Relaxed structures from a DFT study of Cu on Ta's site at the stacking fault on (0001) in TaSi2 (P6222)

They can include metastable forms and reference structures, such as a clean host or a free molecule. Learned potentials proposed many of the starting structures, and made any amorphous part.

A guest at one site (CuSi96Ta47), relaxed in r2SCAN:
144
Lattice="9.5525 0 0 -4.7762 8.2727 0 -1.1941 2.0682 26.3505" pbc="T T T"
Si 1.139 0.66 1.039
Si 5.915 0.66 1.038
Ta -1.189 2.073 1.039
Ta 3.586 2.073 1.038
Si 1.258 3.486 1.038
Si 6.034 3.486 1.038
Si -1.25 4.797 1.038
Si 3.527 4.797 1.039
Ta -3.578 6.21 1.038
Ta 1.199 6.21 1.039
Si -1.131 7.623 1.039
Si 3.646 7.622 1.039
Si 0.006 1.316 3.226
Si 4.781 1.317 3.225
Si 2.394 2.831 3.226
Si 7.17 2.832 3.225
Ta 0.005 4.143 3.223
Ta 4.782 4.142 3.225
Si -2.384 5.453 3.225
Si 2.392 5.452 3.226
Si 0.006 6.968 3.225
Si 4.782 6.967 3.226
Ta -2.383 8.277 3.225
Ta 2.393 8.28 3.225
Si 3.647 0.661 5.412
Si 8.423 0.661 5.413
Ta 1.2 2.076 5.41
Ta 5.976 2.074 5.409
Si -1.246 3.488 5.413
Si 3.527 3.49 5.412
Si 1.259 4.794 5.412
Si 6.035 4.798 5.413
Ta -1.188 6.21 5.408
Ta 3.586 6.21 5.41
Si -3.636 7.625 5.413
Si 1.139 7.624 5.412
Si 1.142 0.668 7.6
Si 5.913 0.667 7.599
Ta -1.189 2.074 7.6
Ta 3.588 2.075 7.597
Si 1.26 3.48 7.61
Si 6.036 3.486 7.598
Si -1.245 4.8 7.601
Si 3.529 4.803 7.603
Ta -3.573 6.21 7.598
Ta 1.198 6.212 7.596
Si -1.129 7.619 7.601
Si 3.645 7.619 7.599
Si 0.008 1.292 9.786
Si 4.779 1.303 9.78
Si 7.169 2.848 9.781
Si 2.402 2.854 9.796
Ta 4.786 4.134 9.792
Ta 0.011 4.151 9.807
Si -2.38 5.435 9.781
Si 2.393 5.433 9.778
Si 0.007 6.985 9.781
Si 4.781 6.999 9.782
Ta -2.381 8.282 9.799
Ta 2.387 8.28 9.793
Ta 1.186 2.067 11.941
Ta 5.959 2.095 11.934
Ta -1.171 6.185 11.935
Ta 3.614 6.216 11.916
Si -1.2 3.359 11.979
Si 3.523 3.463 12.049
Si 1.284 4.852 12.04
Si 5.982 4.933 11.975
Si -3.567 7.481 11.989
Si 1.198 7.451 11.989
Si -1.184 9.105 11.988
Si 3.578 9.061 11.985
Si 2.377 1.252 14.221
Si 7.131 1.324 14.222
Si -0.163 2.661 14.225
Si 4.775 2.756 14.223
Cu 1.967 3.711 14.239
Ta 7.149 4.128 14.201
Si -0.006 5.514 14.221
Si 4.775 5.508 14.215
Si -2.391 6.888 14.221
Si 2.415 6.919 14.222
Ta 0 8.263 14.201
Ta 4.775 8.264 14.202
Si 3.514 3.469 16.382
Si 1.277 4.844 16.4
Si -3.587 7.502 16.44
Si 1.176 7.498 16.445
Si 3.589 9.036 16.442
Si -1.17 9.056 16.444
Ta 1.188 2.061 16.487
Ta 5.959 2.087 16.492
Si -1.22 3.385 16.456
Si 5.994 4.903 16.455
Ta -1.176 6.191 16.49
Ta 3.599 6.21 16.506
Si 2.465 2.739 18.63
Si 7.229 2.724 18.646
Ta 0.004 4.142 18.633
Ta 4.786 4.135 18.644
Si 2.325 5.544 18.646
Si -2.444 5.553 18.643
Si 0.075 6.858 18.643
Si 4.844 6.863 18.646
Ta -2.386 8.279 18.637
Ta 2.386 8.274 18.641
Si -4.84 9.689 18.641
Si -0.071 9.696 18.643
Si -0.052 2.727 20.822
Si 4.721 2.725 20.828
Ta -2.386 4.14 20.83
Ta 2.391 4.139 20.841
Si 0.061 5.553 20.826
Si 4.834 5.553 20.826
Si -2.439 6.862 20.826
Si 2.336 6.855 20.824
Ta -4.772 8.277 20.827
Ta 0.003 8.276 20.827
Si -2.33 9.697 20.819
Si 2.446 9.691 20.828
Ta 1.197 2.073 23.016
Ta 5.973 2.073 23.019
Si -1.189 3.382 23.014
Si 3.586 3.381 23.018
Si 1.196 4.902 23.017
Si 5.974 4.9 23.014
Ta -1.19 6.21 23.019
Ta 3.586 6.208 23.018
Si -3.577 7.518 23.014
Si 1.199 7.52 23.015
Si -1.192 9.036 23.014
Si 3.584 9.035 23.015
Si 2.45 2.729 25.202
Si 7.227 2.729 25.204
Ta 0.003 4.142 25.204
Ta 4.78 4.142 25.203
Si -2.443 5.554 25.204
Si 2.333 5.554 25.203
Si 0.063 6.867 25.203
Si 4.839 6.866 25.203
Ta -2.384 8.277 25.203
Ta 2.392 8.278 25.203
Si -4.831 9.691 25.202
Si -0.056 9.69 25.203

A guest at one site (CuSi96Ta47), relaxed in r2SCAN:
144
Lattice="9.5525 0 0 -4.7762 8.2727 0 -1.1941 2.0682 26.3505" pbc="T T T"
Si 1.139 0.643 1.036
Si 5.928 0.732 1.035
Si 5.953 3.373 1.004
Si 1.243 3.487 1.035
Si -1.256 4.786 1.048
Si 3.517 4.785 1.042
Ta 1.189 6.226 1.034
Ta 5.957 6.171 1.03
Si -1.153 7.617 1.049
Si 3.632 7.613 1.047
Ta -1.188 2.061 1.051
Ta 3.565 2.074 1.063
Si -0.009 1.308 3.23
Si 4.765 1.313 3.239
Si 2.382 2.826 3.233
Si 7.15 2.826 3.222
Ta -0.009 4.135 3.229
Ta 4.767 4.138 3.236
Si -2.407 5.433 3.226
Si 2.376 5.453 3.225
Si 0.001 6.97 3.228
Si 4.777 6.952 3.226
Ta -2.395 8.267 3.235
Ta 2.381 8.275 3.232
Si 3.634 0.658 5.417
Si 8.41 0.653 5.415
Ta 1.187 2.067 5.413
Ta 5.964 2.067 5.421
Si -1.262 3.475 5.412
Si 3.516 3.482 5.417
Si 1.248 4.793 5.414
Si 6.022 4.787 5.419
Ta -1.202 6.203 5.405
Ta 3.574 6.204 5.415
Si -3.652 7.614 5.416
Si 1.127 7.619 5.418
Si 1.128 0.657 7.601
Si 5.903 0.658 7.603
Ta 3.574 2.068 7.604
Ta 8.352 2.068 7.603
Si 1.246 3.478 7.6
Si 6.024 3.476 7.604
Si -1.259 4.794 7.598
Si 3.514 4.795 7.601
Ta 1.186 6.204 7.605
Ta 5.964 6.204 7.605
Si -1.142 7.612 7.6
Si 3.635 7.613 7.601
Si -0.006 1.288 9.784
Si 4.771 1.288 9.784
Si 7.158 2.85 9.785
Si 2.381 2.851 9.785
Ta -0.006 4.138 9.799
Ta 4.771 4.138 9.798
Si -2.392 5.422 9.784
Si 2.383 5.425 9.784
Si -0.007 6.987 9.785
Si 4.768 6.987 9.785
Ta -2.394 8.274 9.799
Ta 2.382 8.274 9.799
Ta 1.189 2.068 11.937
Ta 5.965 2.068 11.936
Ta -1.2 6.204 11.936
Ta 3.576 6.204 11.937
Si -1.211 3.343 11.989
Si 3.567 3.343 11.989
Si 1.201 4.93 11.989
Si 5.977 4.93 11.988
Si -3.597 7.48 11.989
Si 1.178 7.48 11.989
Si -1.187 9.066 11.989
Si 3.588 9.067 11.989
Si 2.39 1.354 14.222
Si 7.162 1.355 14.223
Si -0.006 2.787 14.222
Si 4.772 2.786 14.222
Ta -2.391 4.14 14.206
Ta 2.386 4.138 14.206
Si 0 5.491 14.222
Si 4.777 5.491 14.221
Si -2.394 6.924 14.222
Si 2.382 6.924 14.222
Ta -4.779 8.275 14.205
Ta -0.003 8.275 14.205
Si -1.22 3.375 16.442
Si 3.556 3.374 16.439
Si 1.217 4.91 16.441
Si 5.995 4.91 16.44
Si -3.608 7.515 16.444
Si 1.166 7.512 16.444
Si -1.168 9.043 16.445
Si 3.606 9.045 16.442
Ta 1.193 2.073 16.488
Ta 5.969 2.075 16.489
Ta -1.194 6.211 16.488
Ta 3.581 6.211 16.488
Si 2.458 2.734 18.636
Si 7.233 2.733 18.64
Ta -0.002 4.143 18.632
Ta 4.775 4.142 18.626
Si -2.46 5.553 18.637
Si 2.317 5.553 18.639
Si 0.066 6.867 18.641
Si 4.84 6.868 18.638
Ta -2.39 8.281 18.642
Ta 2.387 8.279 18.635
Si -4.845 9.694 18.64
Si -0.066 9.693 18.643
Si -0.046 2.725 20.825
Si 4.715 2.732 20.828
Ta -2.391 4.142 20.821
Ta 2.383 4.144 20.82
Si 0.046 5.56 20.826
Si 4.826 5.56 20.811
Si -2.449 6.853 20.823
Si 2.331 6.863 20.818
Ta -4.774 8.281 20.821
Ta -0.001 8.282 20.825
Si -2.327 9.71 20.825
Si 2.443 9.697 20.82
Ta 1.219 2.098 23.027
Ta 5.981 2.065 23.005
Si -1.193 3.389 23.006
Si 3.639 3.495 23.049
Si 5.916 4.842 23.017
Si 1.197 4.903 23.012
Ta -1.214 6.198 23.024
Ta 3.57 6.218 22.993
Si -3.589 7.53 23.006
Si 1.185 7.521 23.019
Si -1.19 9.035 23.007
Si 3.596 9.033 23.018
Si 2.481 2.748 25.222
Si 7.319 2.67 25.202
Cu 5.215 3.882 25.196
Ta -0.001 4.138 25.198
Si -2.435 5.55 25.218
Si 2.317 5.557 25.203
Si 4.831 6.82 25.184
Si 0.063 6.859 25.203
Ta -2.392 8.276 25.204
Ta 2.388 8.274 25.208
Si -4.8 9.665 25.203
Si -0.053 9.675 25.188

A guest at one site (CuSi96Ta47), relaxed in r2SCAN:
144
Lattice="9.5525 0 0 -4.7762 8.2727 0 -1.1941 2.0682 26.3505" pbc="T T T"
Si 1.133 0.654 1.039
Si 5.909 0.653 1.038
Ta 3.58 2.067 1.038
Ta 8.357 2.067 1.039
Si 1.252 3.479 1.038
Si 6.028 3.48 1.038
Si -1.256 4.79 1.038
Si 3.521 4.79 1.038
Ta 1.193 6.203 1.039
Ta 5.968 6.203 1.038
Si -1.137 7.617 1.039
Si 3.64 7.615 1.039
Si -0.003 1.307 3.225
Si 4.773 1.308 3.225
Si 2.387 2.822 3.226
Si 7.162 2.823 3.225
Ta -0.003 4.134 3.224
Ta 4.774 4.133 3.224
Si -2.392 5.444 3.225
Si 2.385 5.444 3.226
Si -0.002 6.96 3.225
Si 4.773 6.958 3.226
Ta -2.391 8.268 3.225
Ta 2.385 8.27 3.225
Si 3.639 0.651 5.411
Si 8.414 0.651 5.413
Ta 1.191 2.066 5.409
Ta 5.967 2.065 5.409
Si -1.256 3.478 5.412
Si 3.519 3.481 5.413
Si 1.25 4.786 5.412
Si 6.025 4.788 5.413
Ta -1.198 6.201 5.408
Ta 3.578 6.2 5.41
Si -3.645 7.615 5.413
Si 1.131 7.614 5.413
Si 1.132 0.657 7.599
Si 5.905 0.655 7.6
Ta 3.58 2.064 7.595
Ta 8.351 2.064 7.598
Si 1.249 3.471 7.603
Si 6.022 3.475 7.601
Si -1.259 4.789 7.598
Si 3.518 4.795 7.61
Ta 1.191 6.2 7.598
Ta 5.966 6.2 7.6
Si -1.136 7.608 7.599
Si 3.635 7.607 7.6
Si -0.001 1.277 9.781
Si 4.769 1.291 9.78
Si 2.385 2.842 9.779
Si 7.158 2.84 9.782
Ta -0.007 4.143 9.792
Ta 4.768 4.126 9.807
Si -2.391 5.426 9.779
Si 2.375 5.421 9.795
Si -0.002 6.972 9.781
Si 4.772 6.984 9.788
Ta -2.386 8.268 9.794
Ta 2.382 8.266 9.797
Ta 1.165 2.055 11.916
Ta 5.949 2.086 11.935
Ta -1.181 6.177 11.934
Ta 3.593 6.205 11.942
Si -1.202 3.34 11.975
Si 3.496 3.42 12.041
Si 1.256 4.81 12.049
Si 5.981 4.915 11.978
Si 1.188 7.441 11.988
Si -3.574 7.484 11.986
Si -1.194 9.094 11.989
Si 3.57 9.064 11.988
Si 2.365 1.356 14.22
Si 7.172 1.387 14.221
Si 0.008 2.768 14.215
Si 4.789 2.759 14.222
Ta -2.367 4.146 14.201
Cu 2.818 4.563 14.238
Si 0.008 5.516 14.222
Si 4.946 5.614 14.224
Si -2.35 6.951 14.222
Si 2.403 7.022 14.222
Ta -4.771 8.282 14.202
Ta 0.005 8.284 14.202
Si 3.503 3.434 16.399
Si 1.266 4.808 16.383
Si -3.584 7.515 16.444
Si 1.175 7.494 16.445
Si 3.592 9.049 16.439
Si -1.171 9.053 16.444
Ta 1.182 2.067 16.505
Ta 5.959 2.086 16.49
Si -1.212 3.374 16.455
Si 6.002 4.892 16.456
Ta -1.176 6.19 16.491
Ta 3.594 6.216 16.487
Si 2.456 2.733 18.647
Si 7.226 2.725 18.643
Ta -0.005 4.142 18.645
Ta 4.777 4.134 18.633
Si 2.316 5.538 18.63
Si -2.447 5.554 18.646
Si 0.075 6.854 18.643
Si 4.844 6.861 18.64
Ta -2.382 8.276 18.641
Ta 2.39 8.271 18.637
Si -4.84 9.687 18.647
Si -0.07 9.692 18.643
Si -0.054 2.724 20.826
Si 4.72 2.724 20.825
Ta -2.387 4.137 20.83
Ta 2.39 4.14 20.841
Si 4.832 5.549 20.822
Si 0.06 5.552 20.829
Si -2.442 6.859 20.828
Si 2.335 6.852 20.819
Ta -4.776 8.273 20.828
Ta 0.001 8.274 20.827
Si -2.331 9.694 20.824
Si 2.443 9.688 20.826
Ta 1.194 2.068 23.018
Ta 5.969 2.068 23.019
Si -1.193 3.377 23.014
Si 3.583 3.376 23.017
Si 1.193 4.896 23.018
Si 5.97 4.895 23.014
Ta -1.194 6.205 23.02
Ta 3.582 6.204 23.017
Si -3.581 7.514 23.015
Si 1.197 7.515 23.014
Si -1.194 9.031 23.015
Si 3.58 9.031 23.014
Si 2.446 2.724 25.202
Si 7.222 2.723 25.204
Ta -0.002 4.136 25.204
Ta 4.776 4.136 25.203
Si -2.447 5.548 25.203
Si 2.329 5.548 25.202
Si 0.059 6.861 25.203
Si 4.834 6.859 25.202
Ta -2.389 8.272 25.203
Ta 2.387 8.273 25.203
Si -4.836 9.685 25.203
Si -0.06 9.684 25.203

A guest at one site (CuSi96Ta47), relaxed in r2SCAN:
144
Lattice="9.5525 0 0 -4.7762 8.2727 0 -1.1941 2.0682 26.3505" pbc="T T T"
Si 1.14 0.655 1.042
Si 5.914 0.656 1.041
Ta -1.191 2.068 1.041
Ta 3.586 2.069 1.04
Si 1.255 3.48 1.042
Si 6.032 3.481 1.041
Si -1.25 4.792 1.043
Si 3.526 4.792 1.041
Ta -3.579 6.204 1.041
Ta 1.197 6.205 1.042
Si -1.133 7.618 1.042
Si 3.645 7.616 1.041
Si 0.002 1.308 3.226
Si 4.778 1.309 3.229
Si 2.393 2.825 3.226
Si 7.168 2.827 3.229
Ta 0.002 4.136 3.232
Ta 4.779 4.136 3.228
Si -2.387 5.447 3.231
Si 2.39 5.447 3.231
Si 0.004 6.962 3.231
Si 4.781 6.96 3.23
Ta -2.384 8.272 3.232
Ta 2.391 8.271 3.227
Si 3.644 0.655 5.419
Si 8.422 0.654 5.414
Ta 1.197 2.067 5.405
Ta 5.974 2.067 5.412
Si -1.25 3.478 5.419
Si 3.524 3.479 5.414
Si 1.254 4.788 5.419
Si 6.029 4.791 5.417
Ta -1.19 6.202 5.418
Ta 3.585 6.203 5.42
Si -3.635 7.617 5.419
Si 1.142 7.614 5.417
Si 5.925 0.649 7.596
Si 1.141 0.66 7.599
Ta 3.589 2.072 7.605
Ta 8.36 2.061 7.606
Si 1.257 3.471 7.602
Si 6.022 3.484 7.596
Si -1.251 4.784 7.606
Si 3.517 4.783 7.604
Ta -3.577 6.206 7.609
Ta 1.196 6.198 7.61
Si -1.131 7.621 7.606
Si 3.654 7.622 7.604
Si 4.794 1.28 9.769
Si 0.058 1.368 9.807
Si 2.339 2.754 9.813
Si 7.152 2.85 9.771
Ta -0.005 4.134 9.804
Ta 4.756 4.114 9.805
Si -2.391 5.425 9.79
Si 2.388 5.409 9.792
Si 0.007 6.978 9.791
Si 4.783 6.993 9.793
Ta -2.376 8.269 9.798
Ta 2.416 8.288 9.805
Ta 5.971 2.066 11.936
Ta -1.194 6.203 11.95
Ta 3.582 6.203 11.93
Si -1.254 3.385 11.97
Si 3.597 3.351 12.004
Si 5.978 4.916 11.986
Si 1.197 4.978 11.991
Si -3.581 7.429 11.991
Si 1.187 7.495 11.985
Si -1.139 9.033 11.967
Si 3.569 9.053 12.003
Cu 1.124 2.139 12.055
Si 2.391 1.367 14.224
Si 7.156 1.357 14.244
Si -0.008 2.778 14.241
Si 4.79 2.78 14.245
Ta -2.37 4.13 14.198
Ta 2.407 4.147 14.197
Si 0.008 5.494 14.223
Si 4.785 5.498 14.22
Si -2.392 6.917 14.222
Si 2.383 6.914 14.221
Ta -0.015 8.281 14.195
Ta 4.762 8.266 14.195
Si -1.212 3.376 16.445
Si 3.558 3.383 16.441
Si 1.222 4.902 16.441
Si 6.001 4.898 16.445
Si -3.604 7.513 16.439
Si 1.167 7.518 16.444
Si -1.175 9.04 16.438
Si 3.611 9.03 16.44
Ta 1.197 2.07 16.472
Ta 5.974 2.071 16.505
Ta -1.192 6.207 16.487
Ta 3.585 6.208 16.486
Si 2.457 2.728 18.639
Si 7.241 2.726 18.648
Ta 0.005 4.139 18.637
Ta 4.782 4.136 18.637
Si -2.453 5.551 18.64
Si 2.323 5.55 18.64
Si 0.071 6.861 18.64
Si 4.848 6.862 18.64
Ta -2.387 8.274 18.636
Ta 2.388 8.276 18.637
Si -4.84 9.685 18.639
Si -0.071 9.686 18.646
Si -0.05 2.723 20.825
Si 4.724 2.725 20.826
Ta -2.385 4.138 20.83
Ta 2.392 4.138 20.829
Si 0.059 5.551 20.825
Si 4.835 5.554 20.825
Si -2.441 6.86 20.825
Si 2.336 6.858 20.825
Ta -4.773 8.274 20.829
Ta 0.003 8.274 20.829
Si -2.332 9.69 20.825
Si 2.447 9.687 20.827
Ta 1.197 2.069 23.018
Ta 5.973 2.07 23.018
Si -1.19 3.381 23.016
Si 3.584 3.38 23.016
Si 1.196 4.895 23.017
Si 5.974 4.896 23.017
Ta -1.191 6.207 23.018
Ta 3.585 6.206 23.019
Si -3.579 7.517 23.017
Si 1.197 7.516 23.017
Si -1.192 9.032 23.016
Si 3.586 9.032 23.017
Si 2.449 2.724 25.204
Si 7.227 2.725 25.204
Ta 0.002 4.137 25.205
Ta 4.779 4.137 25.204
Si -2.443 5.549 25.204
Si 2.332 5.549 25.204
Si 0.061 6.861 25.204
Si 4.839 6.862 25.204
Ta -2.385 8.273 25.205
Ta 2.391 8.274 25.204
Si -4.831 9.686 25.205
Si -0.056 9.684 25.204

A guest at one site (CuSi96Ta47), relaxed in r2SCAN:
144
Lattice="9.5525 0 0 -4.7762 8.2727 0 -1.1941 2.0682 26.3505" pbc="T T T"
Si 1.134 0.659 1.037
Si 5.911 0.658 1.037
Ta -1.193 2.071 1.036
Ta 3.582 2.071 1.037
Si 1.253 3.482 1.038
Si 6.031 3.484 1.034
Si -1.253 4.796 1.038
Si 3.521 4.794 1.034
Ta -3.581 6.208 1.036
Ta 1.193 6.207 1.036
Si -1.133 7.619 1.037
Si 3.643 7.62 1.037
Si -0.002 1.311 3.223
Si 4.778 1.311 3.221
Si 2.392 2.824 3.223
Si 7.163 2.831 3.218
Ta 0.001 4.14 3.227
Ta 4.777 4.139 3.212
Si 2.391 5.447 3.218
Si -2.391 5.453 3.223
Si 0.003 6.968 3.223
Si 4.777 6.967 3.221
Ta -2.388 8.276 3.221
Ta 2.389 8.275 3.221
Si 3.641 0.664 5.406
Si 8.415 0.669 5.412
Ta 1.192 2.071 5.405
Ta 5.973 2.068 5.398
Si -1.266 3.479 5.406
Si 3.527 3.482 5.404
Si 1.266 4.799 5.406
Si 6.027 4.796 5.404
Ta -1.19 6.206 5.404
Ta 3.581 6.211 5.398
Si -3.639 7.614 5.406
Si 1.139 7.609 5.411
Si 1.134 0.667 7.604
Si 5.902 0.67 7.595
Ta 3.583 2.076 7.6
Ta 8.333 2.077 7.61
Si 1.251 3.472 7.587
Si 5.943 3.487 7.601
Si -1.252 4.805 7.587
Si 3.613 4.791 7.603
Ta 1.221 6.2 7.609
Ta 5.969 6.202 7.6
Si -1.134 7.61 7.604
Si 3.65 7.608 7.595
Si 4.781 1.247 9.793
Si -0.003 1.296 9.785
Si 2.373 2.832 9.764
Si 7.17 2.836 9.799
Ta -0.001 4.138 9.792
Cu 4.776 4.106 9.828
Si -2.379 5.44 9.762
Si 2.383 5.436 9.798
Si 0 6.976 9.787
Si 4.77 7.027 9.794
Ta -2.388 8.273 9.813
Ta 2.387 8.273 9.781
Ta 1.221 2.099 11.929
Ta 5.974 2.073 11.949
Ta -1.225 6.171 11.929
Ta 3.574 6.2 11.95
Si -1.202 3.343 12.002
Si 3.626 3.414 12.005
Si 1.201 4.93 12.002
Si 5.923 4.855 12.004
Si -3.597 7.46 11.984
Si 1.182 7.489 11.983
Si -1.182 9.087 11.984
Si 3.594 9.056 11.983
Si 2.395 1.359 14.219
Si 7.171 1.366 14.219
Si -0.001 2.774 14.225
Si 4.773 2.791 14.239
Ta -2.386 4.139 14.22
Ta 2.387 4.136 14.222
Si 0.001 5.502 14.224
Si 4.779 5.484 14.239
Si -2.396 6.915 14.22
Si 2.384 6.91 14.219
Ta -4.773 8.271 14.202
Ta -0.002 8.277 14.204
Si -1.214 3.375 16.445
Si 1.216 4.905 16.445
Si -3.606 7.51 16.445
Si 1.17 7.514 16.443
Si -1.17 9.041 16.444
Si 3.608 9.039 16.442
Ta 1.197 2.068 16.488
Ta 5.974 2.071 16.491
Si 3.562 3.372 16.451
Si 5.992 4.907 16.45
Ta -1.195 6.213 16.488
Ta 3.582 6.208 16.492
Si 2.456 2.729 18.643
Si 7.235 2.731 18.642
Ta 0 4.14 18.639
Ta 4.776 4.14 18.642
Si 2.319 5.549 18.642
Si -2.454 5.55 18.643
Si 0.07 6.866 18.642
Si 4.846 6.866 18.643
Ta -2.388 8.276 18.64
Ta 2.388 8.276 18.636
Si -4.844 9.686 18.642
Si -0.068 9.686 18.644
Si -0.055 2.724 20.826
Si 4.72 2.724 20.827
Ta -2.388 4.14 20.83
Ta 2.388 4.139 20.829
Si 0.057 5.555 20.825
Si 4.833 5.556 20.827
Si -2.444 6.86 20.826
Si 2.333 6.861 20.825
Ta -4.775 8.276 20.829
Ta 0 8.276 20.829
Si -2.332 9.692 20.826
Si 2.445 9.692 20.825
Ta 1.194 2.072 23.017
Ta 5.971 2.072 23.016
Si -1.193 3.382 23.014
Si 3.583 3.382 23.014
Si 1.195 4.898 23.014
Si 5.97 4.898 23.015
Ta -1.193 6.208 23.017
Ta 3.583 6.209 23.017
Si -3.581 7.518 23.014
Si 1.195 7.519 23.015
Si -1.194 9.034 23.015
Si 3.583 9.034 23.015
Si 2.448 2.728 25.201
Si 7.224 2.727 25.2
Ta 0 4.14 25.201
Ta 4.777 4.14 25.201
Si -2.447 5.553 25.201
Si 2.33 5.552 25.201
Si 0.06 6.863 25.201
Si 4.835 6.864 25.2
Ta -2.387 8.276 25.201
Ta 2.389 8.276 25.201
Si -4.834 9.689 25.201
Si -0.057 9.689 25.201

A guest at one site (CuSi96Ta47), relaxed in r2SCAN:
144
Lattice="9.5525 0 0 -4.7762 8.2727 0 -1.1941 2.0682 26.3505" pbc="T T T"
Si 1.032 0.596 1.038
Si 5.874 0.677 1.018
Cu 3.128 1.809 1.038
Ta 8.354 2.066 1.043
Si 1.235 3.48 1.023
Si 6.036 3.484 1.038
Si -1.262 4.787 1.038
Ta 1.194 6.205 1.038
Ta 5.966 6.202 1.035
Si 3.601 7.594 1.038
Si 3.523 4.746 1.057
Si -1.145 7.604 1.053
Si -0.004 1.319 3.235
Si 4.716 1.426 3.189
Si 2.442 2.773 3.221
Si 7.159 2.832 3.229
Ta 0.017 4.128 3.219
Ta 4.786 4.147 3.25
Si -2.383 5.45 3.222
Si 2.391 5.458 3.236
Si -0.006 6.965 3.235
Si 4.761 6.963 3.224
Ta -2.402 8.268 3.237
Ta 2.36 8.299 3.216
Si 3.643 0.665 5.409
Si 8.404 0.658 5.412
Ta 1.194 2.072 5.416
Ta 5.972 2.074 5.419
Si -1.246 3.487 5.412
Si 3.527 3.488 5.427
Si 1.254 4.785 5.415
Si 6.027 4.796 5.42
Ta -1.196 6.211 5.413
Ta 3.575 6.212 5.418
Si -3.644 7.624 5.417
Si 1.128 7.638 5.413
Si 1.131 0.664 7.601
Si 5.906 0.664 7.605
Ta -1.196 2.073 7.607
Ta 3.58 2.072 7.613
Si 1.254 3.481 7.604
Si 6.031 3.482 7.602
Si -1.255 4.796 7.6
Si 3.523 4.798 7.603
Ta -3.583 6.209 7.605
Ta 1.192 6.21 7.597
Si -1.138 7.622 7.598
Si 3.641 7.622 7.601
Si -0.001 1.289 9.784
Si 4.777 1.289 9.787
Si 2.385 2.854 9.787
Si 7.162 2.854 9.785
Ta -0.001 4.141 9.8
Ta 4.775 4.141 9.798
Si -2.387 5.427 9.782
Si 2.387 5.429 9.782
Si -0.004 6.987 9.782
Si 4.772 6.989 9.784
Ta -2.389 8.277 9.797
Ta 2.387 8.276 9.799
Ta 1.194 2.068 11.937
Ta 5.971 2.069 11.938
Ta -1.193 6.204 11.937
Ta 3.582 6.205 11.937
Si -1.203 3.343 11.989
Si 3.572 3.343 11.989
Si 1.207 4.931 11.989
Si 5.982 4.931 11.988
Si -3.593 7.481 11.988
Si 1.183 7.478 11.988
Si -1.183 9.067 11.989
Si 3.594 9.067 11.989
Si 2.393 1.351 14.223
Si 7.169 1.351 14.222
Si -0.001 2.783 14.223
Si 4.775 2.784 14.223
Ta -2.386 4.136 14.204
Ta 2.39 4.135 14.206
Si 0.005 5.487 14.222
Si 4.781 5.487 14.221
Si -2.39 6.92 14.223
Si 2.386 6.92 14.223
Ta -4.774 8.272 14.205
Ta 0.001 8.272 14.205
Si -1.216 3.369 16.442
Si 3.56 3.369 16.441
Si 1.221 4.901 16.441
Si 5.998 4.902 16.441
Si -3.604 7.506 16.441
Si 1.171 7.505 16.442
Si -1.167 9.039 16.441
Si 3.609 9.038 16.441
Ta 1.197 2.067 16.489
Ta 5.974 2.068 16.489
Ta -1.191 6.203 16.489
Ta 3.585 6.204 16.488
Si 2.461 2.723 18.638
Si 7.236 2.722 18.64
Ta 0.003 4.133 18.636
Ta 4.78 4.134 18.635
Si -2.453 5.546 18.641
Si 2.322 5.545 18.637
Si 0.071 6.859 18.642
Si 4.85 6.86 18.64
Ta -2.385 8.27 18.634
Ta 2.391 8.27 18.634
Si -4.842 9.68 18.64
Si -0.064 9.68 18.641
Si -0.053 2.716 20.823
Si 4.724 2.722 20.821
Ta -2.384 4.133 20.826
Ta 2.391 4.133 20.818
Si 0.062 5.543 20.826
Si 4.837 5.55 20.822
Si -2.444 6.857 20.824
Si 2.335 6.851 20.819
Ta -4.772 8.269 20.824
Ta 0.005 8.269 20.833
Si -2.328 9.687 20.82
Si 2.452 9.683 20.822
Ta 1.198 2.067 23.011
Ta 5.974 2.058 23.008
Si -1.19 3.372 23.01
Si 3.59 3.378 23.001
Si 1.204 4.892 23.019
Si 5.974 4.891 23.007
Ta -1.189 6.201 23.014
Ta 3.588 6.203 23.008
Si -3.574 7.519 23.016
Si 1.208 7.498 23.014
Si -1.198 9.036 23.012
Si 3.579 9.018 23.015
Si 7.216 2.71 25.204
Si 2.427 2.797 25.207
Ta -0.012 4.127 25.189
Ta 4.79 4.139 25.177
Si 2.4 5.439 25.238
Si -2.442 5.552 25.206
Si 0.058 6.854 25.192
Si 4.838 6.852 25.199
Ta 2.397 8.235 25.21
Ta -2.387 8.292 25.207
Si -4.83 9.678 25.193
Si -0.045 9.682 25.192
